Relaxed surfaces of K3Ag3Bi2 (R-3m)

Miller indices refer to the conventional cell with roughly a = 6.3 Å, c = 22.3 Å. A slab's termination, or an adsorbate's site, needn't be the most stable one. Unless it was free, the lattice is the bulk crystal's, which may come from another functional.

A (0001) slab (12 Ag, 8 Bi and 12 K atoms), relaxed in r2SCAN:
32
Lattice="6.1968 0 0 0 10.7332 0 0 0 31.0036" pbc="T T F"
K 0 10.732 8.61
Bi 3.098 8.998 9.435
Bi 0 3.522 9.51
K 0 6.96 9.514
K 3.098 2.004 9.716
Ag 3.098 7.185 11.616
Ag 0 1.8 11.723
Ag 1.531 4.458 11.681
Ag 4.666 4.458 11.681
Ag 1.592 9.837 11.679
Ag 4.605 9.837 11.679
K 3.098 1.792 13.596
K 0 7.153 13.569
Bi 3.098 5.408 13.798
Bi 0 10.691 13.833
K 0 3.593 15.477
K 3.098 8.929 15.527
Bi 3.098 1.831 17.171
Bi 0 7.114 17.206
K 3.098 5.369 17.435
K 0 10.731 17.407
Ag 1.507 2.685 19.325
Ag 4.69 2.685 19.325
Ag 1.568 8.064 19.323
Ag 4.629 8.064 19.323
Ag 3.098 10.722 19.281
Ag 0 5.337 19.388
K 0 10.518 21.287
K 3.098 5.562 21.489
Bi 3.098 9 21.494
Bi 0 3.524 21.569
K 3.098 1.79 22.394

A (0001) slab (6 Ag, 4 Bi and 6 K atoms), relaxed in r2SCAN with the first 8 atoms held:
16
Lattice="6.1968 0 0 -3.0984 5.3666 0 0 0 29.3098" pbc="T T F"
Ag 0 1.789 11.641
Ag -1.549 4.472 11.641
Ag 1.549 4.472 11.641
K 3.098 1.789 13.596
Bi 0 0 13.808
K 0 3.578 15.502
Bi 3.098 1.789 17.196
K 0 0 17.408
K 0 0 8.44
Bi 0 3.578 9.37
K 3.098 1.789 9.943
Ag 3.098 0.008 19.384
Ag 1.556 2.679 19.384
Ag 4.641 2.679 19.384
Bi 0 3.578 21.494
K 0 0 21.726
